Relaxed structures from a DFT study of Ir on W's site at the 1/2⟨111⟩ screw dislocation in W (Im-3m)

They can include metastable forms and reference structures, such as a clean host or a free molecule. Learned potentials proposed many of the starting structures, and made any amorphous part.

The defect in the dipole's cell (IrW692), relaxed in PBEsol with the first 510 atoms held:
693
Lattice="27.0911 -24.573 1.3645 27.0911 24.573 -1.3645 0 0 8.1959" pbc="T T T"
W 27.739 21.22 -1.048
W 14.846 12.286 -0.56
W 38.057 12.286 -0.622
W 18.725 10.058 -0.394
W 34.188 10.056 -0.444
W 18.725 14.513 -0.394
W 34.188 14.516 -0.444
W 18.73 5.598 -0.292
W 22.596 7.825 -0.271
W 30.321 7.82 -0.297
W 26.46 10.053 -0.285
W 22.595 12.285 -0.315
W 30.324 12.285 -0.341
W 26.46 14.517 -0.285
W 22.596 16.746 -0.27
W 30.321 16.75 -0.297
W 30.312 3.35 -0.165
W 26.457 5.587 -0.202
W 26.457 18.983 -0.201
W 30.312 21.222 -0.164
W 18.73 1.13 -0.056
W 9.648 3.382 -0.082
W 22.593 3.359 -0.137
W 44.512 5.593 -0.102
W 26.447 1.117 -0.048
W 26.448 23.455 -0.047
W 40.648 3.377 0.072
W 9.663 7.834 0.073
W 18.719 -3.354 0.215
W 34.16 -3.37 0.227
W 14.889 -1.138 0.218
W 38.027 -1.144 0.23
W 40.638 7.83 0.151
W 47.11 -3.366 0.29
W 13.558 5.616 0.33
W 13.552 10.061 0.293
W 4.501 -1.111 0.377
W 43.255 -1.134 0.372
W 50.966 -1.122 0.412
W 36.764 5.599 0.416
W 36.767 10.057 0.356
W 36.767 14.515 0.355
W 14.84 -5.6 0.491
W 8.349 1.134 0.536
W 47.103 1.11 0.531
W 17.436 7.83 0.506
W 32.897 7.823 0.546
W 17.432 12.285 0.46
W 32.9 12.285 0.502
W 32.897 16.749 0.546
W 38.052 -10.062 0.614
W 38.046 -5.617 0.577
W 21.306 10.056 0.584
W 29.036 10.053 0.603
W 25.172 12.285 0.616
W 21.306 14.514 0.584
W 29.035 14.518 0.603
W 13.577 1.143 0.677
W 36.715 1.137 0.689
W 17.444 3.369 0.681
W 32.885 3.353 0.693
W 21.307 5.595 0.679
W 29.031 5.586 0.688
W 25.172 7.822 0.658
W 25.172 16.748 0.659
W 21.307 18.976 0.68
W 29.031 18.985 0.689
W 10.966 -7.831 0.756
W 41.941 -7.835 0.835
W 10.956 -3.378 0.835
W 25.167 3.355 0.781
W 43.236 3.365 0.773
W 25.166 21.217 0.783
W 21.302 1.125 0.865
W 29.02 1.113 0.852
W 8.365 5.604 0.854
W 43.219 7.826 0.924
W 7.092 -5.594 1.009
W 41.956 -3.383 0.989
W 17.446 -1.116 1.026
W 25.157 -1.118 0.955
W 32.874 -1.131 0.963
W 45.821 -5.601 1.074
W 39.346 1.143 1.141
W 12.257 3.415 1.137
W 39.347 5.603 1.138
W 12.257 7.837 1.137
W 39.348 10.059 1.138
W 49.684 -3.36 1.23
W 7.067 -1.116 1.246
W 17.422 -5.593 1.263
W 36.739 -3.383 1.285
W 45.821 -1.131 1.311
W 16.141 10.059 1.327
W 35.477 12.286 1.317
W 16.141 14.512 1.328
W 36.754 -7.834 1.438
W 13.556 -3.378 1.437
W 3.211 1.126 1.408
W 49.675 1.114 1.422
W 16.149 5.603 1.419
W 35.477 7.826 1.351
W 35.476 16.746 1.351
W 13.547 -12.287 1.528
W 13.547 -7.831 1.515
W 35.459 3.365 1.501
W 20.017 7.828 1.501
W 23.884 10.054 1.53
W 31.611 10.053 1.461
W 20.015 12.285 1.454
W 27.748 12.285 1.518
W 23.884 14.516 1.531
W 31.611 14.518 1.461
W 20.017 16.743 1.502
W 10.935 1.141 1.594
W 41.98 1.137 1.584
W 7.069 3.37 1.591
W 45.81 3.354 1.582
W 23.882 5.591 1.617
W 31.605 5.588 1.551
W 27.747 7.82 1.56
W 27.747 16.75 1.561
W 23.882 18.98 1.618
W 31.605 18.983 1.552
W 40.643 -10.062 1.658
W 40.648 -5.617 1.696
W 16.163 1.133 1.737
W 31.592 1.111 1.744
W 20.019 3.365 1.655
W 27.739 3.351 1.683
W 27.739 21.22 1.684
W 9.673 -5.6 1.781
W 23.876 1.121 1.778
W 27.728 -23.452 1.859
W 44.527 -7.831 1.871
W 20.012 -1.111 1.896
W 27.729 -1.121 1.861
W 35.441 -1.134 1.903
W 10.956 5.617 1.943
W 41.931 5.599 1.859
W 41.928 10.058 1.919
W 44.535 -3.37 2.048
W 40.669 -1.142 2.046
W 5.793 -3.355 2.058
W 16.145 -3.365 2.138
W 9.624 -1.138 2.056
W 38.057 7.83 2.124
W 38.057 12.286 2.11
W 35.455 -5.603 2.22
W 1.929 -1.114 2.218
W 48.393 -1.127 2.232
W 38.048 3.378 2.202
W 14.85 7.834 2.201
W 14.846 12.286 2.172
W 16.128 -7.826 2.288
W 5.783 1.13 2.329
W 52.247 1.117 2.321
W 18.725 10.058 2.338
W 34.188 10.056 2.288
W 18.725 14.513 2.338
W 34.188 14.516 2.288
W 44.537 1.116 2.394
W 14.865 3.382 2.354
W 18.73 5.598 2.44
W 34.182 5.592 2.377
W 30.321 7.82 2.435
W 26.46 10.053 2.447
W 22.595 12.285 2.417
W 30.324 12.285 2.391
W 26.46 14.517 2.447
W 30.321 16.75 2.435
W 39.348 -12.287 2.501
W 12.256 -10.059 2.502
W 39.347 -7.838 2.502
W 12.257 -5.603 2.502
W 39.347 -3.416 2.502
W 12.258 -1.144 2.499
W 26.457 5.587 2.53
W 22.596 7.825 2.461
W 22.596 16.746 2.462
W 26.457 18.983 2.531
W 34.158 1.115 2.613
W 9.648 3.382 2.65
W 22.593 3.359 2.595
W 30.312 3.35 2.567
W 44.512 5.593 2.63
W 30.312 21.222 2.568
W 18.73 1.13 2.676
W 26.447 1.117 2.684
W 26.448 23.455 2.685
W 43.239 -5.604 2.786
W 22.584 -1.114 2.787
W 30.302 -1.126 2.774
W 40.648 3.377 2.804
W 9.663 7.834 2.805
W 8.368 -3.366 2.867
W 18.719 -3.354 2.947
W 40.638 7.83 2.883
W 34.16 -3.37 2.959
W 47.11 -3.366 3.022
W 14.889 -1.138 2.95
W 38.027 -1.144 2.962
W 13.552 10.061 3.025
W 4.501 -1.111 3.109
W 43.255 -1.134 3.104
W 50.966 -1.122 3.144
W 13.558 5.616 3.062
W 36.764 5.599 3.148
W 36.767 10.057 3.088
W 36.767 14.515 3.087
W 14.84 -5.6 3.223
W 17.436 7.83 3.238
W 17.432 12.285 3.192
W 32.9 12.285 3.234
W 38.052 -14.512 3.345
W 14.837 -10.058 3.283
W 38.052 -10.062 3.346
W 38.046 -5.617 3.309
W 8.349 1.134 3.268
W 47.103 1.11 3.263
W 32.897 7.823 3.278
W 21.306 10.056 3.316
W 29.036 10.053 3.335
W 25.172 12.285 3.348
W 21.306 14.514 3.316
W 29.035 14.518 3.335
W 32.897 16.749 3.278
W 13.577 1.143 3.409
W 36.715 1.138 3.421
W 17.444 3.369 3.413
W 32.885 3.353 3.425
W 21.307 5.595 3.411
W 29.031 5.586 3.42
W 25.172 7.822 3.39
W 25.172 16.748 3.391
W 21.307 18.976 3.412
W 29.031 18.985 3.421
W 10.966 -7.831 3.488
W 25.167 3.355 3.513
W 43.236 3.365 3.505
W 25.166 21.217 3.515
W 41.941 -7.835 3.567
W 10.956 -3.378 3.567
W 21.302 1.125 3.597
W 29.02 1.113 3.584
W 8.365 5.604 3.586
W 7.092 -5.594 3.741
W 41.956 -3.383 3.721
W 25.157 -1.118 3.687
W 32.874 -1.131 3.695
W 43.219 7.826 3.656
W 45.821 -5.601 3.806
W 17.446 -1.116 3.758
W 39.346 1.143 3.873
W 12.257 3.415 3.869
W 39.347 5.603 3.87
W 12.257 7.837 3.869
W 39.348 10.059 3.87
W 17.422 -5.593 3.995
W 36.739 -3.383 4.017
W 49.684 -3.36 3.962
W 7.067 -1.116 3.978
W 45.821 -1.131 4.042
W 35.477 12.286 4.049
W 3.211 1.126 4.14
W 35.477 7.826 4.083
W 16.141 10.059 4.059
W 16.141 14.512 4.06
W 35.476 16.746 4.083
W 13.547 -7.831 4.247
W 36.754 -7.834 4.17
W 13.556 -3.378 4.169
W 49.675 1.114 4.154
W 35.459 3.365 4.233
W 16.149 5.603 4.151
W 20.017 7.828 4.233
W 31.611 10.053 4.193
W 20.015 12.285 4.186
W 31.611 14.518 4.193
W 20.017 16.743 4.234
W 13.547 -12.287 4.26
W 10.935 1.141 4.326
W 41.98 1.137 4.316
W 7.069 3.37 4.323
W 45.811 3.354 4.314
W 23.882 5.591 4.349
W 31.605 5.588 4.283
W 27.747 7.82 4.292
W 23.884 10.054 4.262
W 27.748 12.285 4.25
W 23.884 14.516 4.263
W 27.747 16.75 4.293
W 31.605 18.983 4.283
W 40.643 -10.062 4.39
W 40.648 -5.617 4.428
W 20.019 3.365 4.387
W 27.739 3.351 4.415
W 23.882 18.98 4.35
W 27.739 21.22 4.416
W 9.673 -5.6 4.513
W 16.163 1.133 4.469
W 23.876 1.121 4.51
W 31.592 1.111 4.475
W 27.728 -23.452 4.591
W 44.527 -7.831 4.603
W 20.012 -1.111 4.628
W 27.729 -1.121 4.593
W 35.441 -1.134 4.635
W 41.931 5.599 4.591
W 10.956 5.617 4.675
W 41.928 10.058 4.651
W 5.793 -3.355 4.79
W 44.535 -3.37 4.78
W 9.624 -1.138 4.788
W 40.669 -1.142 4.778
W 38.057 12.286 4.842
W 16.145 -3.365 4.87
W 38.048 3.378 4.934
W 14.85 7.834 4.933
W 38.057 7.83 4.856
W 14.846 12.286 4.904
W 16.128 -7.827 5.02
W 35.455 -5.603 4.952
W 1.929 -1.114 4.95
W 48.393 -1.127 4.964
W 34.188 10.056 5.02
W 34.188 14.516 5.02
W 5.783 1.13 5.061
W 44.537 1.116 5.126
W 52.247 1.117 5.053
W 14.865 3.382 5.086
W 34.182 5.592 5.109
W 18.725 10.058 5.07
W 22.595 12.285 5.149
W 30.324 12.285 5.123
W 18.725 14.513 5.07
W 39.348 -12.287 5.233
W 12.256 -10.059 5.234
W 39.347 -7.838 5.234
W 12.257 -5.603 5.234
W 39.347 -3.416 5.234
W 12.258 -1.144 5.231
W 18.73 5.598 5.172
W 22.596 7.825 5.193
W 30.321 7.82 5.167
W 26.46 10.053 5.179
W 26.46 14.517 5.179
W 22.596 16.746 5.194
W 30.321 16.75 5.167
W 34.158 1.115 5.345
W 22.593 3.359 5.327
W 30.312 3.35 5.299
W 26.457 5.587 5.262
W 26.457 18.983 5.263
W 30.312 21.222 5.3
W 18.73 1.13 5.408
W 26.447 1.117 5.416
W 9.648 3.382 5.382
W 44.512 5.593 5.362
W 26.448 23.455 5.417
W 43.239 -5.604 5.518
W 22.584 -1.114 5.519
W 30.302 -1.126 5.506
W 40.648 3.377 5.536
W 9.663 7.834 5.537
W 8.368 -3.366 5.599
W 40.638 7.83 5.615
W 18.719 -3.354 5.679
W 34.16 -3.37 5.691
W 14.889 -1.138 5.682
W 38.027 -1.144 5.694
W 47.11 -3.366 5.754
W 4.501 -1.111 5.841
W 43.255 -1.134 5.836
W 13.558 5.616 5.794
W 13.552 10.061 5.757
W 36.767 10.057 5.819
W 36.767 14.515 5.819
W 50.966 -1.122 5.876
W 36.764 5.599 5.88
W 17.432 12.285 5.924
W 14.837 -10.058 6.015
W 14.84 -5.6 5.955
W 38.046 -5.617 6.041
W 8.349 1.134 6
W 47.103 1.11 5.995
W 17.436 7.83 5.97
W 32.897 7.823 6.01
W 21.306 10.056 6.048
W 32.9 12.285 5.966
W 21.306 14.514 6.048
W 32.897 16.749 6.01
W 38.052 -14.512 6.077
W 38.052 -10.062 6.078
W 13.577 1.143 6.141
W 17.444 3.369 6.145
W 21.307 5.595 6.143
W 25.172 7.822 6.122
W 29.036 10.053 6.067
W 25.172 12.285 6.08
W 29.035 14.518 6.067
W 25.172 16.748 6.123
W 21.307 18.976 6.144
W 10.966 -7.831 6.22
W 36.715 1.138 6.153
W 25.167 3.355 6.245
W 32.885 3.353 6.157
W 43.236 3.365 6.237
W 29.031 5.586 6.152
W 29.031 18.985 6.153
W 25.166 21.217 6.247
W 41.941 -7.835 6.299
W 10.956 -3.378 6.299
W 21.302 1.125 6.329
W 29.02 1.113 6.316
W 8.365 5.604 6.318
W 25.157 -1.118 6.419
W 32.874 -1.131 6.427
W 43.219 7.826 6.388
W 7.092 -5.594 6.473
W 45.821 -5.601 6.538
W 41.956 -3.383 6.453
W 17.446 -1.116 6.49
W 39.346 1.143 6.604
W 12.257 3.415 6.601
W 39.347 5.603 6.602
W 12.257 7.837 6.601
W 39.348 10.059 6.602
W 17.422 -5.593 6.727
W 36.739 -3.383 6.749
W 49.684 -3.36 6.693
W 7.067 -1.116 6.71
W 45.821 -1.131 6.774
W 35.477 7.826 6.815
W 16.141 10.059 6.791
W 35.477 12.286 6.781
W 16.141 14.512 6.792
W 35.476 16.746 6.815
W 36.754 -7.834 6.902
W 13.556 -3.378 6.901
W 3.211 1.126 6.872
W 49.675 1.114 6.886
W 16.149 5.603 6.883
W 31.611 10.053 6.925
W 20.015 12.285 6.918
W 31.611 14.518 6.926
W 13.547 -12.287 6.992
W 13.547 -7.831 6.979
W 41.98 1.137 7.048
W 35.459 3.365 6.965
W 45.81 3.354 7.046
W 31.605 5.588 7.015
W 20.017 7.828 6.965
W 27.747 7.82 7.024
W 23.884 10.054 6.994
W 27.748 12.285 6.982
W 23.884 14.516 6.995
W 20.017 16.743 6.966
W 27.747 16.75 7.025
W 31.605 18.983 7.016
W 40.643 -10.062 7.122
W 10.935 1.141 7.058
W 7.069 3.37 7.055
W 20.019 3.365 7.119
W 27.739 3.351 7.147
W 23.882 5.591 7.081
W 23.882 18.98 7.082
W 9.673 -5.6 7.245
W 40.648 -5.617 7.16
W 16.163 1.133 7.201
W 23.876 1.121 7.242
W 31.592 1.111 7.208
W 27.728 -23.452 7.323
W 44.527 -7.831 7.335
W 27.729 -1.121 7.325
W 41.931 5.599 7.323
W 20.012 -1.111 7.36
W 35.441 -1.134 7.367
W 10.956 5.617 7.407
W 41.928 10.058 7.383
W 5.793 -3.355 7.522
W 44.535 -3.37 7.512
W 9.624 -1.138 7.52
W 40.669 -1.142 7.51
W 16.145 -3.365 7.602
W 38.057 7.83 7.588
W 35.455 -5.603 7.684
W 1.929 -1.114 7.682
W 48.393 -1.127 7.696
W 38.048 3.378 7.666
W 14.85 7.834 7.665
W 16.128 -7.827 7.752
W 5.783 1.13 7.793
W 52.247 1.117 7.785
W 14.865 3.382 7.819
W 34.182 5.592 7.841
W 44.537 1.116 7.858
W 39.348 -12.287 7.966
W 12.256 -10.059 7.966
W 39.347 -7.838 7.966
W 12.257 -5.603 7.966
W 39.347 -3.416 7.966
W 12.258 -1.144 7.963
W 34.158 1.115 8.077
W 43.239 -5.604 8.25
W 30.302 -1.126 8.238
W 8.368 -3.366 8.331
W 22.584 -1.114 8.251
W 14.837 -10.058 8.748
W 38.052 -14.512 8.809
W 4.493 3.367 0.618
W 47.091 5.59 0.723
W 29.011 -3.359 1.043
W 25.148 -18.982 1.108
W 25.148 -5.59 1.109
W 21.292 -3.352 1.072
W 32.874 -18.973 1.198
W 29.012 -16.753 1.173
W 21.285 -16.75 1.204
W 25.158 -14.492 1.211
W 21.274 -12.286 1.245
W 28.978 -12.286 1.244
W 25.158 -10.079 1.211
W 21.285 -7.823 1.205
W 29.012 -7.818 1.174
W 32.874 -5.599 1.199
W 32.877 -14.513 1.302
W 17.416 -10.057 1.35
W 32.877 -10.059 1.302
W 17.416 -14.516 1.35
W 36.758 -12.287 1.467
W 23.866 -21.219 1.955
W 27.721 -18.979 2.021
W 27.721 -5.592 2.022
W 23.866 -3.353 1.956
W 31.584 -3.366 1.984
W 23.859 -16.749 2.079
W 31.586 -16.743 2.137
W 27.732 -14.541 2.099
W 23.833 -12.286 2.113
W 27.732 -10.03 2.1
W 23.859 -7.823 2.079
W 31.586 -7.83 2.139
W 20 -5.59 2.088
W 19.995 -14.518 2.178
W 31.588 -12.286 2.187
W 19.995 -10.054 2.178
W 35.463 -14.513 2.311
W 16.129 -12.286 2.322
W 35.463 -10.06 2.312
W 48.384 3.352 2.439
W 26.437 -21.217 2.856
W 26.438 -3.355 2.858
W 22.573 -18.986 2.951
W 30.297 -18.977 2.958
W 26.432 -16.745 2.979
W 22.573 -14.516 3.036
Ir 26.444 -12.285 3.022
W 22.572 -10.056 3.036
W 26.433 -7.826 2.979
W 22.573 -5.586 2.951
W 30.297 -5.595 2.959
W 18.707 -16.75 3.093
W 34.168 -16.742 3.133
W 30.294 -14.513 3.055
W 18.705 -12.286 3.137
W 30.294 -10.059 3.056
W 18.707 -7.823 3.093
W 34.168 -7.83 3.134
W 34.173 -12.286 3.18
W 4.494 3.366 3.35
W 47.09 5.589 3.456
W 29.01 -21.213 3.774
W 25.148 -18.983 3.839
W 25.148 -5.589 3.84
W 21.293 -3.352 3.804
W 29.01 -3.36 3.776
W 32.873 -18.972 3.93
W 21.284 -16.75 3.936
W 29.008 -16.745 3.908
W 25.131 -14.538 3.93
W 25.131 -10.033 3.932
W 21.284 -7.822 3.936
W 29.008 -7.827 3.909
W 32.873 -5.6 3.931
W 32.877 -14.514 4.033
W 21.283 -12.286 3.979
W 29.038 -12.286 3.965
W 32.878 -10.059 4.034
W 17.417 -14.517 4.082
W 17.418 -10.057 4.082
W 36.757 -12.287 4.199
W 23.865 -21.221 4.687
W 23.865 -3.352 4.688
W 31.585 -3.366 4.716
W 27.721 -18.978 4.752
W 23.854 -16.757 4.814
W 27.704 -14.491 4.82
W 23.886 -12.286 4.833
W 27.705 -10.08 4.82
W 23.854 -7.815 4.814
W 19.999 -5.588 4.821
W 27.721 -5.594 4.753
W 31.585 -16.742 4.869
W 19.995 -14.518 4.909
W 31.598 -12.286 4.923
W 19.996 -10.055 4.91
W 31.585 -7.83 4.87
W 35.464 -14.513 5.044
W 35.464 -10.061 5.045
W 16.128 -12.286 5.054
W 48.384 3.352 5.171
W 26.437 -21.216 5.588
W 26.437 -3.356 5.589
W 22.575 -18.983 5.683
W 30.296 -18.976 5.69
W 26.433 -16.746 5.711
W 26.433 -7.825 5.712
W 22.575 -5.59 5.684
W 30.296 -5.596 5.691
W 18.708 -16.749 5.825
W 22.571 -14.517 5.768
W 30.296 -14.514 5.787
W 26.433 -12.286 5.775
W 22.571 -10.055 5.768
W 30.296 -10.057 5.788
W 18.708 -7.824 5.825
W 34.168 -16.742 5.865
W 18.706 -12.286 5.869
W 34.169 -12.286 5.913
W 34.168 -7.831 5.866
W 4.494 3.366 6.082
W 47.091 5.59 6.187
W 29.01 -21.212 6.507
W 21.292 -3.352 6.536
W 29.01 -3.361 6.508
W 25.148 -18.983 6.572
W 29.002 -16.736 6.634
W 29.003 -7.835 6.635
W 25.148 -5.588 6.573
W 32.873 -18.971 6.662
W 21.284 -16.751 6.669
W 25.145 -14.515 6.653
W 21.292 -12.286 6.705
W 29.008 -12.286 6.686
W 25.145 -10.057 6.654
W 21.283 -7.821 6.669
W 32.873 -5.6 6.664
W 17.418 -14.516 6.815
W 32.879 -14.514 6.767
W 17.418 -10.057 6.815
W 32.879 -10.059 6.767
W 36.757 -12.287 6.931
W 23.866 -21.219 7.419
W 23.866 -3.353 7.42
W 31.585 -3.366 7.448
W 27.722 -18.98 7.483
W 23.863 -16.741 7.548
W 23.863 -7.831 7.549
W 27.722 -5.592 7.484
W 31.587 -16.743 7.6
W 19.994 -14.518 7.641
W 27.719 -14.515 7.573
W 23.859 -12.286 7.587
W 19.994 -10.054 7.641
W 27.719 -10.056 7.574
W 31.587 -7.829 7.601
W 20 -5.59 7.552
W 31.577 -12.286 7.657
W 35.462 -14.513 7.775
W 16.128 -12.286 7.786
W 35.462 -10.06 7.776
W 48.383 3.351 7.902
W 26.438 -21.216 8.321
W 26.438 -3.356 8.322
W 22.574 -18.985 8.415
W 30.295 -18.973 8.421
W 26.432 -16.746 8.443
W 26.432 -7.825 8.444
W 22.574 -5.588 8.415
W 30.295 -5.599 8.422
W 22.572 -14.518 8.5
W 30.296 -14.513 8.519
W 26.433 -12.286 8.467
W 22.572 -10.054 8.5
W 30.296 -10.058 8.52
W 18.708 -16.749 8.558
W 34.167 -16.742 8.597
W 18.708 -12.286 8.6
W 34.171 -12.286 8.644
W 18.708 -7.824 8.558
W 34.167 -7.831 8.598
W 29.011 -21.214 9.238

The defect in the perfect supercell (IrW215), relaxed in PBEsol with the first 36 atoms held:
216
Lattice="20.6059 0 -0.9107 11.5908 20.0759 0 0 0 8.1959" pbc="T T T"
W 7.727 8.923 0
W 11.591 11.153 0
W 23.182 13.384 0
W 19.318 15.615 0
W 10.303 8.923 0.911
W 6.439 11.153 0.911
W 18.03 13.384 0.911
W 21.894 15.615 0.911
W 9.015 6.692 1.821
W 9.015 11.153 1.821
W 20.606 13.384 1.821
W 20.606 17.845 1.821
W 7.727 8.923 2.732
W 11.591 11.153 2.732
W 23.182 13.384 2.732
W 19.318 15.615 2.732
W 10.303 8.923 3.643
W 6.439 11.153 3.643
W 18.03 13.384 3.643
W 21.894 15.615 3.643
W 9.015 6.692 4.553
W 9.015 11.153 4.553
W 20.606 13.384 4.553
W 20.606 17.845 4.553
W 7.727 8.923 5.464
W 11.591 11.153 5.464
W 23.182 13.384 5.464
W 19.318 15.615 5.464
W 10.303 8.923 6.375
W 6.439 11.153 6.375
W 18.03 13.384 6.375
W 21.894 15.615 6.375
W 9.015 6.692 7.285
W 9.015 11.153 7.285
W 20.606 13.384 7.285
W 20.606 17.845 7.285
W 7.727 0 0
W 15.457 0.002 -0.001
W 3.862 2.23 0
W 11.591 2.231 -0.001
Ir 19.318 2.228 -0.002
W 7.727 4.461 0
W 15.458 4.46 -0.001
W 3.863 6.69 0
W 11.591 6.692 0
W 19.318 6.688 -0.001
W 15.454 8.923 0
W 23.182 8.923 -0.001
W 19.318 11.154 -0.001
W 7.728 13.385 0
W 15.454 13.384 0
W 11.59 15.615 0
W 27.045 15.614 0
W 15.454 17.847 0
W 23.182 17.846 0
W 30.909 17.85 0
W 2.572 0.002 0.91
W 10.304 0 0.91
W 6.439 2.231 0.911
W 14.168 2.231 0.91
W 2.573 4.46 0.91
W 10.304 4.461 0.91
W 18.018 4.484 0.919
W 6.44 6.692 0.91
W 14.167 6.691 0.91
W 21.893 6.69 0.909
W 18.031 8.922 0.91
W 14.167 11.153 0.911
W 21.893 11.153 0.911
W 10.303 13.383 0.911
W 25.758 13.385 0.91
W 14.167 15.615 0.91
W 18.03 17.846 0.91
W 25.758 17.847 0.911
W 29.608 20.056 0.919
W 5.151 0 1.821
W 12.881 0.001 1.821
W 20.591 0.027 1.8
W 1.312 2.232 1.828
W 9.015 2.23 1.821
W 16.77 2.232 1.801
W 20.592 4.438 1.802
W 5.151 4.461 1.821
W 12.881 4.461 1.821
W 16.738 6.697 1.824
W 5.151 8.922 1.821
W 12.879 8.924 1.822
W 20.605 8.92 1.82
W 16.742 11.153 1.821
W 24.469 11.153 1.822
W 12.879 13.385 1.821
W 9.016 15.616 1.821
W 16.741 15.616 1.821
W 24.469 15.614 1.822
W 12.878 17.847 1.82
W 28.33 17.839 1.825
W 7.728 0 2.732
W 15.457 0.003 2.731
W 3.87 2.23 2.735
W 11.592 2.231 2.732
W 7.728 4.461 2.732
W 15.457 4.46 2.732
W 3.862 6.69 2.731
W 11.592 6.692 2.731
W 19.319 6.69 2.732
W 15.455 8.921 2.734
W 23.181 8.922 2.731
W 19.318 11.153 2.731
W 7.727 13.383 2.733
W 15.454 13.384 2.732
W 11.59 15.617 2.731
W 27.047 15.618 2.734
W 15.453 17.847 2.731
W 23.183 17.846 2.732
W 19.318 2.23 2.751
W 2.574 0.001 3.641
W 10.304 0 3.642
W 18.032 0.003 3.641
W 6.438 2.231 3.643
W 14.176 2.231 3.636
W 2.574 4.461 3.642
W 10.304 4.461 3.642
W 18.031 4.46 3.64
W 6.439 6.691 3.642
W 14.167 6.692 3.644
W 21.889 6.683 3.636
W 18.03 8.922 3.643
W 14.167 11.152 3.643
W 21.892 11.152 3.642
W 10.303 13.385 3.642
W 25.758 13.385 3.642
W 14.166 15.615 3.642
W 10.304 17.849 3.642
W 18.03 17.846 3.642
W 25.758 17.846 3.644
W 12.874 17.855 4.545
W 5.15 0 4.554
W 12.88 0 4.552
W 20.605 0.002 4.554
W 1.286 2.231 4.551
W 9.015 2.231 4.553
W 16.744 2.231 4.554
W 5.15 4.461 4.554
W 12.88 4.461 4.552
W 20.604 4.459 4.554
W 16.747 6.683 4.56
W 5.151 8.921 4.553
W 12.879 8.921 4.553
W 20.605 8.923 4.552
W 16.743 11.152 4.553
W 24.469 11.152 4.554
W 12.878 13.385 4.553
W 9.016 15.615 4.554
W 16.742 15.616 4.553
W 24.47 15.617 4.553
W 28.338 17.855 4.559
W 19.319 2.233 5.443
W 7.726 0 5.464
W 15.457 0.001 5.464
W 3.855 2.231 5.47
W 11.593 2.231 5.463
W 7.726 4.461 5.463
W 15.457 4.461 5.464
W 3.864 6.692 5.463
W 11.591 6.691 5.464
W 19.317 6.689 5.463
W 15.455 8.922 5.465
W 23.18 8.92 5.462
W 19.318 11.152 5.464
W 7.729 13.385 5.464
W 15.454 13.385 5.464
W 11.59 15.615 5.463
W 27.046 15.615 5.464
W 15.454 17.845 5.462
W 23.182 17.846 5.464
W 2.574 0.002 6.374
W 10.303 0 6.374
W 18.045 0.025 6.393
W 6.438 2.23 6.374
W 14.16 2.231 6.37
W 21.866 2.23 6.393
W 18.045 4.436 6.394
W 2.574 4.459 6.374
W 10.303 4.461 6.374
W 6.438 6.691 6.375
W 14.168 6.691 6.375
W 21.897 6.698 6.37
W 18.031 8.921 6.375
W 14.167 11.153 6.374
W 21.894 11.154 6.373
W 10.303 13.385 6.375
W 25.758 13.384 6.374
W 14.166 15.617 6.372
W 10.303 17.848 6.374
W 18.029 17.846 6.375
W 25.759 17.848 6.375
W 5.15 0.001 7.285
W 12.88 0 7.285
W 9.015 2.231 7.285
W 16.719 2.23 7.278
W 5.15 4.461 7.285
W 12.879 4.461 7.285
W 20.619 4.482 7.276
W 16.743 6.691 7.286
W 5.152 8.923 7.284
W 12.88 8.922 7.286
W 20.605 8.922 7.285
W 16.742 11.153 7.285
W 24.469 11.152 7.286
W 12.879 13.384 7.285
W 9.016 15.617 7.286
W 16.742 15.614 7.285
W 24.47 15.616 7.286
W 12.883 17.84 7.282
W 28.335 17.848 7.286
W 11.604 20.054 8.186
